Relaxed structures from a DFT study of the aqueous equilibrium [Ru(H2O)6]³⁺ + C5HF6O2⁻ ⇌ [Ru(C5HF6O2)(H2O)4]²⁺ + 2 H2O; ligand, in any protonation state: hexafluoroacetylacetonate

They can include metastable forms and fragments. Learned potentials proposed many of the starting structures.

A dissolved species (5 C, 6 F, 9 H, 6 O and 1 Ru atoms, charge +2, doublet), relaxed in B3LYP-D4 in a continuum of water:
27
pbc="F F F"
Ru 0.714 0.443 -0.905
F 1.56 -0.591 3.554
C 0.802 -1.484 2.895
F 1.59 -2.518 2.558
F -0.131 -1.936 3.739
C 0.203 -0.836 1.632
O 1.104 -0.458 0.821
C -1.183 -0.724 1.5
C -1.799 -0.132 0.395
C -3.335 -0.062 0.321
F -3.773 -0.71 -0.771
F -3.931 -0.602 1.389
F -3.737 1.217 0.223
O -1.25 0.39 -0.625
H -1.812 -1.115 2.296
O 0.348 1.429 -2.7
O 0.802 2.237 0.045
O 0.595 -1.371 -1.815
O 2.761 0.465 -1.264
H 0.972 1.247 -3.425
H -0.547 1.307 -3.065
H 1.669 2.513 0.395
H 0.4 3.003 -0.403
H 0.128 -1.413 -2.67
H 1.418 -1.887 -1.897
H 3.107 1.237 -1.747
H 3.325 0.352 -0.478

A dissolved species (5 C, 6 F, 9 H, 6 O and 1 Ru atoms, charge +2, doublet), relaxed in B3LYP-D4 in a continuum of water:
27
pbc="F F F"
Ru 0.429 -0.605 -0.994
F 0.95 1.796 3.687
C 1.599 1.166 2.703
F 2.549 1.994 2.236
F 2.215 0.096 3.232
C 0.669 0.733 1.555
O 1.289 0.077 0.662
C -0.684 1.083 1.588
C -1.587 0.729 0.583
C -3.064 1.149 0.696
F -3.857 0.065 0.68
F -3.327 1.836 1.812
F -3.404 1.917 -0.353
O -1.364 0.07 -0.479
H -1.051 1.651 2.439
O 2.298 -1.291 -1.593
O 0.811 1.182 -1.888
O 0.03 -2.365 -0.061
O -0.43 -1.293 -2.758
H 2.982 -1.288 -0.9
H 2.324 -2.174 -2.003
H 1.746 1.406 -2.051
H 0.309 1.392 -2.697
H 0.787 -2.93 0.181
H -0.658 -2.934 -0.451
H -1.404 -1.281 -2.773
H -0.158 -2.181 -3.051

A dissolved species (5 C, 6 F, 9 H, 6 O and 1 Ru atoms, charge +2, doublet), relaxed in B3LYP-D4 in a continuum of water:
27
pbc="F F F"
Ru 0.641 0.813 0.672
F 1.218 -0.857 -3.615
C 0.884 -1.783 -2.7
F 0.044 -2.649 -3.276
F 2.003 -2.448 -2.368
C 0.282 -1.105 -1.455
O 1.081 -0.265 -0.936
C -1.005 -1.449 -1.034
C -1.625 -0.871 0.077
C -3.05 -1.301 0.468
F -3.052 -1.818 1.709
F -3.562 -2.215 -0.362
F -3.869 -0.236 0.471
O -1.164 0.014 0.863
H -1.553 -2.197 -1.601
O 1.389 -0.664 1.853
O 0.229 1.937 2.373
O -0.134 2.253 -0.53
O 2.542 1.643 0.532
H 2.353 -0.812 1.827
H 1.112 -0.667 2.787
H -0.716 2.051 2.579
H 0.632 2.822 2.41
H -0.749 2.894 -0.128
H 0.483 2.744 -1.103
H 2.954 1.602 -0.35
H 2.634 2.562 0.84

A dissolved species (5 C, 6 F, 9 H, 6 O and 1 Ru atoms, charge +2, doublet), relaxed in B3LYP-D4 in a continuum of water:
27
pbc="F F F"
Ru 1.079 0.12 0.585
F -0.147 0.814 -3.844
C -0.705 -0.261 -3.264
F -0.022 -1.344 -3.672
F -1.959 -0.369 -3.713
C -0.625 -0.14 -1.731
O 0.573 -0.016 -1.329
C -1.794 -0.179 -0.966
C -1.795 -0.091 0.429
C -3.127 -0.145 1.2
F -3.233 0.916 2.016
F -4.194 -0.157 0.396
F -3.169 -1.251 1.963
O -0.8 0.021 1.211
H -2.746 -0.282 -1.479
O 0.913 2.142 0.483
O 3.058 0.276 -0.04
O 1.657 0.207 2.582
O 1.199 -1.907 0.657
H 1.901 -2.334 0.133
H 1.568 2.618 -0.061
H 3.239 -0.048 -0.94
H 2.446 0.743 2.779
H 3.728 -0.125 0.542
H 0.963 0.493 3.204
H 0.811 2.626 1.323
H 1.18 -2.33 1.536

A dissolved species (5 C, 6 F, 9 H, 6 O and 1 Ru atoms, charge +2, doublet), relaxed in B3LYP-D4 in a continuum of water:
27
pbc="F F F"
Ru -0.538 -0.691 0.87
F -0.662 3.869 0.032
C -0.681 3.101 -1.069
F -1.951 3.053 -1.508
F 0.057 3.704 -2.007
C -0.184 1.681 -0.737
O -0.872 1.141 0.183
C 0.901 1.144 -1.436
C 1.393 -0.143 -1.207
C 2.587 -0.664 -2.03
F 3.052 0.24 -2.898
F 2.229 -1.758 -2.723
F 3.595 -1.013 -1.213
O 0.978 -1.007 -0.373
H 1.379 1.755 -2.197
O -1.827 -1.427 -0.517
O -2.088 -0.379 2.222
O -0.252 -2.623 1.584
O 0.767 0.072 2.226
H -1.782 -2.382 -0.705
H -2.766 -1.183 -0.425
H -2.637 -1.155 2.432
H -2.701 0.343 1.992
H -0.434 -2.764 2.531
H 0.628 -3.003 1.409
H 0.398 0.627 2.938
H 1.411 -0.54 2.627

A dissolved species (5 C, 6 F, 9 H, 6 O and 1 Ru atoms, charge +2, doublet), relaxed in B3LYP-D4 in a continuum of water:
27
pbc="F F F"
Ru -0.721 0.807 0.6
F -0.808 -0.955 -3.689
C -0.595 -1.86 -2.718
F -1.757 -2.496 -2.495
F 0.287 -2.754 -3.174
C -0.122 -1.15 -1.436
O -0.987 -0.324 -1.008
C 1.133 -1.446 -0.898
C 1.644 -0.811 0.237
C 3.053 -1.174 0.745
F 3.577 -2.229 0.113
F 3.017 -1.452 2.058
F 3.886 -0.132 0.572
O 1.099 0.091 0.946
H 1.745 -2.195 -1.393
O -1.493 -0.678 1.758
O -0.491 1.986 2.298
O 0.076 2.256 -0.579
O -2.641 1.547 0.301
H -2.439 -0.882 1.647
H -1.307 -0.636 2.714
H -0.901 2.869 2.27
H 0.427 2.114 2.597
H -0.516 2.695 -1.216
H 0.623 2.941 -0.152
H -3.017 1.375 -0.581
H -2.773 2.495 0.482

A dissolved species (5 C, 6 F, 9 H, 6 O and 1 Ru atoms, charge +2, doublet), relaxed in B3LYP-D4 in a continuum of water:
27
pbc="F F F"
Ru -0.419 -1.038 -0.521
F 2.164 1.696 3.192
C 1.75 0.481 2.819
F 0.943 0.004 3.781
F 2.825 -0.323 2.754
C 1.008 0.491 1.469
O 0.611 -0.668 1.136
C 0.838 1.695 0.78
C 0.154 1.789 -0.435
C -0.012 3.162 -1.114
F 0.642 4.138 -0.476
F -1.314 3.497 -1.16
F 0.44 3.114 -2.377
O -0.401 0.861 -1.1
H 1.251 2.602 1.213
O -0.425 -3.043 0.036
O -2.141 -0.694 0.498
O -1.475 -1.468 -2.259
O 1.323 -1.339 -1.525
H -2.09 -2.222 -2.216
H 1.839 -2.133 -1.29
H -2.942 -0.494 -0.02
H -1.2 -3.565 -0.238
H -0.3 -3.21 0.988
H 1.287 -1.283 -2.497
H -2.383 -1.326 1.2
H -1.974 -0.723 -2.639

A dissolved species (5 C, 6 F, 9 H, 6 O and 1 Ru atoms, charge +2, doublet), relaxed in B3LYP-D4 in a continuum of water:
27
pbc="F F F"
Ru -0.448 0.344 -1.097
F -1.987 -2.633 2.123
C -1.499 -1.479 2.609
F -0.839 -1.753 3.738
F -2.545 -0.695 2.919
C -0.614 -0.794 1.551
O -1.26 -0.53 0.49
C 0.733 -0.546 1.829
C 1.601 0.057 0.916
C 3.081 0.263 1.29
F 3.346 -0.062 2.56
F 3.436 1.544 1.107
F 3.862 -0.493 0.497
O 1.345 0.475 -0.256
H 1.124 -0.843 2.798
O -0.934 2.158 -0.32
O -2.298 0.179 -2.034
O 0.357 1.299 -2.761
O 0.058 -1.482 -1.83
H -1.881 2.374 -0.247
H -0.475 2.937 -0.684
H -3.063 0.089 -1.437
H -2.524 0.879 -2.672
H 1.328 1.259 -2.835
H 0 1.03 -3.626
H 0.763 -1.515 -2.502
H -0.667 -2.062 -2.127

A dissolved species with 12 outer waters (5 C, 6 F, 33 H, 18 O and 1 Ru atoms, charge +2, doublet), relaxed in B3LYP-D4 in a continuum of water:
63
pbc="F F F"
Ru -0.379 -0.412 -0.779
F 0.682 -2.325 -4.898
C 0.188 -3.176 -3.981
F -0.598 -4.053 -4.615
F 1.226 -3.854 -3.46
C -0.544 -2.398 -2.873
O 0.213 -1.553 -2.31
C -1.889 -2.677 -2.606
C -2.63 -2.025 -1.616
C -4.117 -2.375 -1.434
F -4.372 -2.69 -0.154
F -4.511 -3.401 -2.197
F -4.882 -1.312 -1.748
O -2.249 -1.125 -0.806
H -2.386 -3.436 -3.205
O 0.126 -1.907 0.488
O -0.97 0.784 0.841
O -0.974 1.028 -2.079
O 1.547 0.329 -0.688
H 1.121 -2.098 0.531
H -0.265 -1.783 1.4
H -1.113 0.199 1.642
H -0.255 1.443 1.052
H -1.604 1.683 -1.668
H -0.297 1.565 -2.586
H 1.993 0.488 -1.579
H 1.567 1.185 -0.174
O 2.602 0.825 -3.027
H 3.51 1.163 -2.989
H 2.036 1.608 -3.223
O -0.025 4.206 -1.04
H -0.944 3.886 -0.895
H -0.062 5.173 -0.977
O -3.64 -2.238 2.985
H -3.937 -2.301 3.906
H -4.326 -1.712 2.543
O -2.37 2.753 -0.632
H -3.318 2.947 -0.695
H -2.249 2.192 0.159
O 0.675 2.741 -3.232
H 0.352 3.125 -4.062
H 0.507 3.417 -2.527
O 0.366 -0.637 4.837
H 0.039 0.075 5.407
H 1.038 -0.213 4.25
O -1.168 -1.121 2.649
H -0.713 -0.986 3.519
H -2.058 -1.513 2.825
O 3.836 -1.794 2.772
H 4.763 -1.512 2.743
H 3.315 -0.968 2.919
O 2.693 -2.157 0.313
H 3.171 -2.079 1.177
H 2.722 -1.261 -0.071
O 2.105 0.321 2.95
H 2.395 1.26 3.006
H 1.613 0.263 2.115
O 1.093 2.48 0.774
H 0.805 3.238 0.214
H 1.673 2.819 1.49
O 2.755 3.02 2.916
H 3.671 3.297 2.756
H 2.443 3.577 3.648
